Relaxed structures: P-6c2 BaTiSi3O9(0001) on P-3m1 BaMg2Sb2(0001)

4 cells of BaTiSi3O9(0001) on 7 of BaMg2Sb2(0001), with [1-210] along [5-4-10]; the film is strained by −4.7% and −4.7% in the plane and +4.1% along its normal. The learned potential PET-MAD placed the film on the substrate, for up to three pairs of terminations. DFT then relaxed up to 6 Å on each side of the interface, with the rest of the substrate held and the rest of the film rigid, and the same atoms of each slab alone.

The strained slab of P-6c2 BaTiSi3O9(0001) alone (16 Ba, 144 O, 48 Si and 16 Ti atoms), relaxed in r2SCAN+rVV10:
224
Lattice="-2.3879 12.4081 0 -9.5518 -8.2721 0 0 0 33.6" pbc="T T F"
O -7.84 -0.265 6.848
O -4.258 10.075 6.848
O -2.608 -0.04 6.949
O -8.577 2.028 6.949
O -2.055 5.182 7.005
O -8.024 7.25 7.005
O -4.871 -0.778 7.073
O -10.84 1.29 7.073
O -9.521 -7.308 7.202
O -5.938 3.032 7.201
O -6.732 -2.5 7.274
O -3.151 7.84 7.275
O -9.275 -4.671 7.404
O -2.087 2.479 7.418
O -8.056 4.547 7.418
O -5.692 5.669 7.405
Si -3.323 -1.557 7.452
Si -6.46 -0.859 7.486
Si -9.293 0.511 7.452
Si -2.878 9.482 7.486
O -4.13 -3.135 7.59
O -10.1 -1.066 7.592
Si -5.657 -3.635 7.738
Si -1.597 0.91 7.69
Si -7.566 2.977 7.69
Si -1.371 3.901 7.748
Si -7.34 5.968 7.748
Si -2.075 6.705 7.739
Si -8.715 -6.101 7.856
Si -5.133 4.239 7.855
O -7.658 -6.347 8.954
O -6.477 -0.217 9.024
O -4.077 3.993 8.954
O -2.894 10.125 9.024
O -3.094 -1.47 9.099
O -9.064 0.599 9.099
O -6.268 -3.906 9.223
O -2.687 6.434 9.223
O -1.476 0.607 9.268
O -7.444 2.674 9.268
O -1.254 4.194 9.313
O -7.224 6.261 9.313
Ba -8.601 -2.507 9.864
Ba -5.019 7.833 9.865
Ba -4.098 1.25 9.998
Ba -10.067 3.318 9.997
Ti -1.623 -1.212 10.233
Ti -7.593 0.856 10.233
Ti -6.31 -5.404 10.398
Ti -2.728 4.936 10.398
O -7.8 -4.772 11.384
O -7.443 -0.711 11.418
O -6.294 1.688 11.413
O -2.694 3.351 11.418
O -8.664 5.419 11.418
O -4.218 5.568 11.384
O -3.861 9.629 11.418
O -2.712 12.028 11.413
O -2.979 -0.599 11.461
O -8.948 1.469 11.461
O -1.487 5.78 11.462
O -7.457 7.848 11.462
O -8.659 -6.897 12.776
Si -8.471 -5.285 12.778
O -9.928 -4.564 12.778
Si -5.237 -3.661 12.779
O -3.883 -2.761 12.776
O -6.539 -2.692 12.778
Si -6.642 -1.069 12.777
Si -3.695 -1.149 12.778
O -9.853 -0.693 12.776
O -5.152 -0.428 12.778
Si -0.461 0.475 12.779
Si -9.665 0.919 12.778
O -1.763 1.444 12.778
O -11.122 1.64 12.778
Si -6.431 2.543 12.779
Si -1.866 3.067 12.777
O -5.077 3.443 12.776
O -7.733 3.512 12.778
Si -7.836 5.135 12.777
Si -4.889 5.055 12.778
O -6.346 5.776 12.778
Si -1.655 6.679 12.779
O -2.957 7.648 12.778
Si -3.06 9.271 12.777
O -7.81 -4.821 14.163
O -5.164 -4.463 14.165
O -7.375 -0.729 14.162
O -3.034 -0.685 14.163
O -0.388 -0.327 14.165
O -9.004 1.383 14.163
O -6.358 1.741 14.165
O -2.599 3.407 14.162
O -8.569 5.475 14.162
O -4.228 5.519 14.163
O -1.582 5.877 14.165
O -3.793 9.611 14.162
Ti -6.385 -5.407 15.322
Ba -8.773 -2.648 15.329
Ti -1.609 -1.271 15.322
Ti -7.579 0.797 15.322
Ba -3.997 1.488 15.329
Ba -9.967 3.556 15.329
Ti -2.803 4.933 15.322
Ba -5.191 7.692 15.329
O -7.486 -6.479 16.485
O -6.761 -3.916 16.483
O -2.71 -2.342 16.485
O -8.68 -0.274 16.485
O -1.985 0.22 16.483
O -6.1 0.38 16.484
O -7.955 2.288 16.483
O -3.904 3.862 16.485
O -1.325 4.516 16.484
O -3.179 6.424 16.483
O -7.294 6.584 16.484
O -2.518 10.72 16.484
O -9.357 -7.504 17.868
Si -8.275 -6.287 17.869
O -9.051 -4.862 17.869
O -4.581 -3.368 17.868
Si -6.204 -3.329 17.868
Si -3.499 -2.151 17.869
O -6.717 -1.783 17.867
O -10.551 -1.3 17.868
O -4.275 -0.726 17.869
Si -5.87 -0.398 17.868
Si -9.469 -0.083 17.869
Si -1.429 0.807 17.868
O -10.245 1.342 17.869
O -1.941 2.353 17.867
O -5.775 2.836 17.868
Si -7.398 2.875 17.868
Si -1.095 3.738 17.868
Si -4.693 4.053 17.869
O -7.911 4.421 17.867
O -5.469 5.478 17.869
Si -7.064 5.806 17.868
Si -2.622 7.011 17.868
O -3.135 8.557 17.867
Si -2.289 9.942 17.868
O -7.488 -6.478 19.253
O -6.763 -3.914 19.253
O -2.712 -2.342 19.253
O -8.682 -0.274 19.253
O -1.987 0.222 19.253
O -6.1 0.381 19.252
O -7.957 2.29 19.253
O -3.906 3.862 19.253
O -1.325 4.517 19.252
O -3.181 6.426 19.253
O -7.294 6.585 19.252
O -2.518 10.721 19.252
Ti -6.385 -5.405 20.415
Ba -8.776 -2.648 20.415
Ti -1.61 -1.269 20.415
Ti -7.579 0.799 20.415
Ba -4 1.488 20.415
Ba -9.97 3.556 20.415
Ti -2.804 4.935 20.415
Ba -5.194 7.692 20.415
O -2.388 3.215 21.27
O -8.357 5.283 21.27
O -7.383 -0.777 21.526
O -3.801 9.563 21.526
O -3.034 -0.586 21.574
O -9.004 1.482 21.574
O -1.494 5.715 21.649
O -7.464 7.783 21.649
O -7.646 -4.938 21.703
O -0.483 -0.305 21.703
O -6.453 1.763 21.703
O -4.064 5.402 21.703
O -3.845 -2.699 22.741
O -9.815 -0.631 22.741
Si -1.771 3.202 22.745
Si -7.741 5.27 22.745
O -9.79 -4.609 22.816
O -6.208 5.732 22.816
O -6.444 -2.825 22.896
Si -6.669 -1.232 22.88
Si -3.774 -1.101 22.888
O -5.252 -0.443 22.924
Si -9.744 0.967 22.888
O -11.222 1.625 22.924
O -2.863 7.515 22.896
Si -3.087 9.108 22.88
Si -5.079 -3.73 22.982
Si -1.497 6.61 22.982
O -8.659 -6.947 23.093
Si -8.345 -5.329 23.113
Si -0.51 0.523 23.082
Si -6.48 2.591 23.082
O -5.077 3.393 23.093
Si -4.763 5.011 23.113
O -1.76 1.581 23.209
O -7.73 3.649 23.209
O -2.731 3.936 23.773
O -8.7 6.004 23.773
O -7.483 -0.975 24.258
O -3.188 -0.645 24.337
O -9.158 1.423 24.337
O -3.901 9.366 24.258
O -0.404 -0.272 24.524
O -6.374 1.796 24.524
O -1.236 6.013 24.45
O -7.206 8.081 24.45
O -8.028 -4.763 24.6
O -4.446 5.577 24.6
Ti -1.725 -1.459 25.156
Ti -7.695 0.609 25.156
Ba -3.651 2.036 25.246
Ba -9.621 4.104 25.246
Ti -6.315 -5.044 25.496
Ti -2.733 5.296 25.496
Ba -8.686 -2.637 26.166
Ba -5.104 7.703 26.166
O -2.506 3.833 26.451
O -8.475 5.901 26.451
O -6.595 -3.728 26.62
O -3.013 6.612 26.62
O -7.938 0.195 26.751
O -4.356 10.535 26.751
